Relaxed surfaces of HgBe2S3 (Fdd2)

Miller indices refer to the conventional cell with roughly a = 7.4 Å, b = 22.2 Å, c = 10.2 Å. A slab's termination, or an adsorbate's site, needn't be the most stable one. Unless it was free, the lattice is the bulk crystal's, which may come from another functional.

A (010) slab (8 Be, 4 Hg and 12 S atoms), relaxed in r2SCAN+rVV10:
24
Lattice="6.2938 0 0 -1.9209 5.9935 0 0 0 23.4625" pbc="T T F"
S -0.835 5.531 7.049
S 2.947 2.106 7.21
Hg 5.114 3.175 7.492
Be 2.914 0.147 7.617
S 2.412 5.116 8.66
Be -1.864 5.969 8.828
Be 2.2 2.934 8.971
S 0.227 2.074 9.274
S -0.989 5.029 10.511
Hg 3.266 0.012 10.806
S 3.265 2.512 10.806
Be -0.916 2.972 10.839
Be 2.231 2.972 12.624
Hg 0.119 0.012 12.657
S 0.118 2.512 12.657
S 2.158 5.029 12.952
S 3.373 2.074 14.189
Be 5.347 2.934 14.492
Be 1.282 5.969 14.635
S -0.735 5.116 14.802
Be 6.06 0.147 15.846
Hg 1.967 3.175 15.97
S -0.2 2.106 16.253
S 2.312 5.531 16.413

A (100) slab (24 Be, 12 Hg and 36 S atoms), relaxed in r2SCAN+rVV10:
72
Lattice="10.1688 0 0 -5.0844 11.083 0 0 0 23.9096" pbc="T T F"
S 6.621 3.908 6.779
S 1.724 7.284 7.039
S 6.266 7.07 7.339
S 0.986 0.455 7.355
S 1.242 10.632 7.403
Hg 7.428 1.723 7.504
S 1.339 3.837 7.529
Hg -3.073 9.349 7.518
Be 2.191 2.015 7.808
Be 7.409 5.438 7.786
Be 2.449 9.043 7.768
Be 2.37 5.584 7.931
S 3.945 1.679 8.763
Hg 0.042 7.32 8.874
Hg 5.316 3.786 8.989
S 4.097 9.242 8.952
Be 5.2 7.387 9.126
Be 0.059 11.031 9.1
Be 0.031 0.08 9.206
Be 0.051 3.678 9.206
S -1.384 5.265 9.287
S -1.227 9.418 9.331
S 3.802 5.797 9.386
S 9.079 1.863 9.469
S 1.356 3.897 10.842
S 6.585 7.374 10.8
S 6.22 0.338 10.957
Hg 2.672 1.766 11.019
Be -2.452 9.199 11.013
Hg 2.527 9.322 10.98
S -3.889 10.793 11.002
Be 7.687 1.911 11.087
Be 2.602 5.539 11.136
Be -2.486 5.568 11.12
S 1.293 7.161 11.177
S 6.544 3.743 11.25
S 8.919 1.619 12.732
S -1.082 9.284 12.659
Be 5.14 0.026 12.789
Be 0.061 7.452 12.823
Be -5.024 11.081 12.774
Be 5.175 3.657 12.897
Hg -0.015 3.78 12.93
S 3.738 5.252 12.907
Hg 5.214 7.308 12.89
S -1.406 5.879 12.953
S 4.043 1.832 13.109
S 3.898 9.438 13.068
S 1.453 7.404 14.44
S 1.259 0.255 14.523
S 6.4 3.877 14.579
S 1.158 10.806 14.622
Be 2.573 5.621 14.704
Be 2.593 9.22 14.704
Be 2.658 1.845 14.783
Be -2.483 5.49 14.81
Hg -2.31 9.327 14.921
Hg 7.668 1.778 15.036
S 1.555 3.701 14.958
S 6.487 7.22 15.147
Be 9.996 0.043 15.978
Be -0.093 3.502 16.141
Be 4.734 7.557 16.101
Be -0.218 10.98 16.124
Hg 4.553 3.808 16.391
Hg -0.198 7.264 16.406
S 3.881 9.379 16.381
S -1.301 5.091 16.506
S 3.724 1.528 16.571
S 3.528 5.996 16.555
S 9.351 1.742 16.87
S -1.006 9.449 17.131

A (132) slab (48 Be, 24 Hg and 72 S atoms), relaxed in r2SCAN+rVV10 with the first 48 atoms held:
144
Lattice="15.4918 0 0 5.264 14.7976 0 0 0 23.8198" pbc="T T F"
S 12.966 2.409 10.717
S 2.459 6.041 10.749
S 0.956 1.209 10.75
Be 15.074 2.861 10.931
S 4.03 10.781 10.918
Hg 6.428 11.507 10.886
S 16.553 12.402 10.944
Be 15.158 13.931 10.947
S 9.23 14.439 10.942
Hg 6.388 0.285 10.959
Be 3.045 1.638 10.968
Be 11.702 4.137 10.973
S 6.264 4.493 10.994
Be 8.234 5.337 10.968
Be 16.899 7.808 10.99
Be 13.408 9.042 10.984
S 7.755 9.364 10.971
Hg 10.046 10.402 11.013
Be 18.597 12.741 10.984
S 13.16 13.092 10.961
Hg 4.893 6.578 11.086
S 11.472 8.326 11.165
S 9.643 3.678 11.279
S 14.82 7.419 11.254
S 8.741 6.702 12.541
S 12.222 5.502 12.574
S 13.725 10.334 12.573
S 10.032 0.277 12.742
Hg 12.43 1.003 12.71
S 7.063 1.897 12.768
Be 9.108 2.237 12.808
S 3.671 2.588 12.785
Be 5.668 3.427 12.771
S 15.233 3.934 12.766
Hg 2.163 4.578 12.783
Be 14.311 5.931 12.791
Be 10.849 7.154 12.754
Be 7.477 8.43 12.797
S 17.53 8.786 12.817
Be 4.009 9.63 12.791
Be 12.674 12.101 12.814
Be 9.183 13.335 12.808
S 19.021 13.657 12.794
Hg 5.821 14.695 12.837
Hg 16.159 10.871 12.91
S 7.246 12.619 12.989
S 5.417 7.971 13.102
S 10.594 11.712 13.078
S 16.184 12.476 6.801
S 9.446 3.816 6.991
S 11.27 8.827 7.024
S 0.696 0.653 7.102
S 14.645 7.639 7.077
S 12.348 2.03 7.28
S 6.121 4.463 7.327
S 2.097 5.846 7.286
S 9.773 14.345 7.281
S 4.619 10.718 7.388
Hg 18.515 12.564 7.527
S 13.061 13.384 7.542
Hg 14.701 2.54 7.59
Hg 4.481 6.255 7.592
S 7.939 9.717 7.567
Hg 2.958 1.417 7.68
Be 11.314 3.724 7.723
Be 8.016 5.035 7.742
Be 13.194 8.956 7.683
Be 6.384 0.018 7.811
Be 16.568 7.55 7.787
Be 9.919 10.146 7.804
Be 15.031 13.775 7.815
Be 6.545 11.182 7.876
Hg 15.983 10.974 8.847
S 6.695 1.707 8.875
Hg 10.724 7.28 8.9
S 7.027 12.916 8.875
S 10.467 11.738 8.971
Be 9.125 13.389 9.022
Be 5.689 14.646 9.012
Be 12.438 1.016 9.142
Hg 9.091 2.432 9.108
Be 5.626 3.507 9.126
Be 2.111 4.77 9.113
S 11.957 5.072 9.104
Hg 14.266 6.167 9.08
S 5.308 8.094 9.083
Be 7.362 8.419 9.126
S 17.386 8.884 9.139
Be 3.965 9.668 9.09
Be 12.567 12.126 9.149
S 8.336 6.477 9.157
S 13.568 10.23 9.209
S 10.431 0.262 9.269
S 15.656 4.061 9.32
S 3.537 3.116 9.384
S 19.135 14.177 9.404
S 7.978 9.83 14.449
S 4.48 10.972 14.39
S 5.899 4.658 14.519
S 14.962 6.941 14.515
S 11.046 8.303 14.527
S 9.494 14.577 14.46
S 9.62 3.205 14.577
Be 16.951 7.77 14.614
Be 10.098 10.262 14.625
Be 6.55 11.5 14.616
Be 18.704 12.684 14.639
S 13.278 13.107 14.597
Be 15.252 13.929 14.644
Be 3.218 1.567 14.666
Be 15.141 2.859 14.747
Hg 8.347 5.393 14.71
S 2.836 6.2 14.679
Hg 11.894 4.303 14.839
Be 4.888 6.573 14.757
Hg 13.495 8.992 14.755
Hg 6.615 0.409 14.871
S 1.063 1.233 14.934
S 13.192 2.141 14.863
S 16.613 12.268 14.917
Be 12.455 0.588 15.915
Be 5.776 3.154 15.935
Be 5.585 14.332 15.884
Be 9.132 1.887 16.004
Be 14.324 5.716 16.001
Be 15.925 10.669 16.006
Be 12.684 11.704 15.97
Be 10.929 6.977 16.093
Hg 3.896 9.238 16.12
Hg 2.271 4.268 16.209
Hg 7.582 8.119 16.184
Hg 9.013 12.732 16.217
S 10.442 0.342 16.293
S 16.955 8.968 16.334
S 19.118 13.946 16.257
S 3.919 2.493 16.419
S 10.784 11.1 16.445
S 6.604 12.633 16.405
S 15.342 4.045 16.47
S 7.239 1.959 16.748
S 5.293 7.324 16.674
S 14.052 10.464 16.727
S 12.455 5.815 16.754
S 9.19 6.402 16.9

A (010) slab (16 Be, 8 Hg and 24 S atoms), relaxed in r2SCAN+rVV10 with the first 28 atoms held:
48
Lattice="6.2938 0 0 -1.9209 5.9935 0 0 0 34.5454" pbc="T T F"
S 3.215 2.553 10.775
Be 5.317 3.03 10.851
Be 2.17 3.03 12.611
S 0.068 2.553 12.688
Hg 0.046 0.058 12.784
S 2.091 5.084 12.852
S 3.328 2.133 14.161
Be 3.147 0 14.502
Be 5.315 3.01 14.502
S -0.75 5.17 14.843
Hg 2.145 2.935 16.22
S 2.356 5.448 16.152
S -0.224 2.152 16.316
Be 6.258 0.005 16.392
Be 5.297 3.002 18.153
S -1.184 5.149 18.229
Hg 1.185 5.932 18.325
S 3.316 2.451 18.394
S 0.21 2.173 19.703
Be 6.276 0.013 20.043
Be 2.187 2.997 20.043
S 2.367 5.13 20.384
S 3.051 2.087 21.693
Hg -0.914 3.055 21.762
Be 3.131 0.033 21.934
S -0.892 5.55 21.858
Be 6.278 0.033 23.694
S 2.255 5.55 23.771
S -0.906 5.58 7.069
S 2.886 2.157 7.184
Hg 5.052 3.219 7.512
Be 2.851 0.199 7.591
S 2.354 5.16 8.623
Be 6.286 0.021 8.85
Be 2.144 2.986 8.947
S 0.172 2.131 9.288
S -1.091 5.091 10.561
Hg 3.158 0.064 10.717
Hg 2.197 3.06 23.829
S -0.13 2.094 23.984
S -0.788 5.128 25.257
Be 1.184 5.983 25.599
Be 5.326 3.018 25.696
S 3.314 2.163 25.923
Hg 6.012 0.223 27.033
Be 1.891 3.196 26.954
S 1.925 5.154 27.361
S 0.055 2.584 27.476

A (100) slab (40 Be, 20 Hg and 60 S atoms), relaxed in r2SCAN+rVV10 with the first 48 atoms held:
120
Lattice="10.1688 0 0 -5.0844 11.083 0 0 0 31.3288" pbc="T T F"
S -1.093 9.269 12.634
S 8.934 1.65 12.657
Hg 5.081 7.26 12.808
Be 0 0 12.882
Be 5.107 0 12.882
Be 5.117 3.651 12.899
S 3.653 5.201 12.857
S -1.431 5.882 12.907
Be 0.033 7.432 12.865
Hg -0.003 3.823 12.956
S 3.992 1.814 13.13
S 3.85 9.433 13.107
S 6.392 3.892 14.512
S 1.449 7.356 14.489
S 1.111 0.341 14.712
Be -2.543 5.541 14.737
Be 2.564 5.541 14.737
Be 2.575 9.192 14.72
Hg -2.546 9.365 14.663
Hg 7.623 1.718 14.811
Be 2.575 1.89 14.754
S 1.111 10.742 14.762
S 1.449 3.727 14.985
S 6.392 7.191 14.962
S 3.992 9.269 16.344
S 3.85 1.65 16.367
Hg -0.003 7.26 16.518
Be 0.022 0 16.592
Be 5.084 0 16.592
Be 0.033 3.651 16.609
S -1.431 5.201 16.567
S 3.653 5.882 16.617
Be 5.117 7.432 16.575
Hg 5.081 3.823 16.666
S 9.076 1.814 16.84
S -1.235 9.433 16.817
S 1.308 3.892 18.222
S 6.534 7.356 18.199
S 6.196 0.341 18.422
Be -2.52 5.541 18.447
Be 2.542 5.541 18.447
Be -2.51 9.192 18.43
Hg 2.539 9.365 18.372
Hg 2.539 1.718 18.521
Be 7.659 1.89 18.464
S -3.973 10.742 18.471
S 6.534 3.727 18.694
S 1.308 7.191 18.672
S 6.571 3.9 6.761
S 1.674 7.288 7.053
S 6.21 7.064 7.309
S 0.942 0.441 7.388
S 1.191 10.626 7.431
Hg 7.376 1.717 7.486
S 1.3 3.824 7.504
Hg -3.12 9.334 7.511
Be 2.153 2.004 7.814
Be 7.36 5.439 7.76
Be 2.408 9.043 7.788
Be 2.323 5.573 7.914
S 3.904 1.672 8.777
Hg 0 7.321 8.901
Hg 5.277 3.778 8.98
S 4.056 9.235 8.975
Be 5.159 7.376 9.11
Be 0.016 11.027 9.131
Be -0.007 0.071 9.244
Be 0 3.664 9.177
S -1.429 5.259 9.26
S -1.279 9.419 9.326
S 9.026 1.851 9.447
S 3.756 5.785 9.366
S 1.297 3.877 10.808
S 6.539 7.367 10.773
S 6.173 0.337 11.006
Hg 2.63 1.756 11.029
Be -2.493 9.193 11.005
Hg 2.484 9.333 10.997
Be 7.64 1.911 11.063
Be 2.533 5.518 11.095
Be -2.536 5.56 11.086
S -3.935 10.782 11.076
S 6.497 3.737 11.239
S 1.26 7.163 11.201
S 8.886 1.621 20.128
S -1.129 9.278 20.09
Be 5.091 0.019 20.242
Be 5.075 11.059 20.234
Be 5.134 3.652 20.324
Hg -0.058 3.791 20.332
S 3.692 5.241 20.253
S -1.453 5.878 20.323
Hg 5.172 7.297 20.299
Be 0.013 7.453 20.266
S 3.839 9.419 20.52
S 3.996 1.826 20.556
S 1.399 7.393 21.882
S 1.213 0.244 21.962
S 6.347 3.878 22.003
Be 2.536 5.612 22.084
S 1.113 10.8 22.069
Be 2.616 1.834 22.219
Be 7.642 5.486 22.198
Be 2.542 9.206 22.152
Hg -2.35 9.319 22.349
Hg 7.626 1.78 22.428
S 1.514 3.694 22.354
S 6.446 7.213 22.552
Be 9.949 0.032 23.415
Be -0.135 3.502 23.541
Be 4.695 7.545 23.515
Be -0.267 10.981 23.569
Hg 4.507 3.793 23.817
Hg -0.25 7.258 23.843
S 3.842 9.365 23.825
S -1.351 5.084 23.898
S 3.484 5.983 23.941
S 3.668 1.523 24.02
S 9.3 1.746 24.276
S -1.056 9.442 24.567
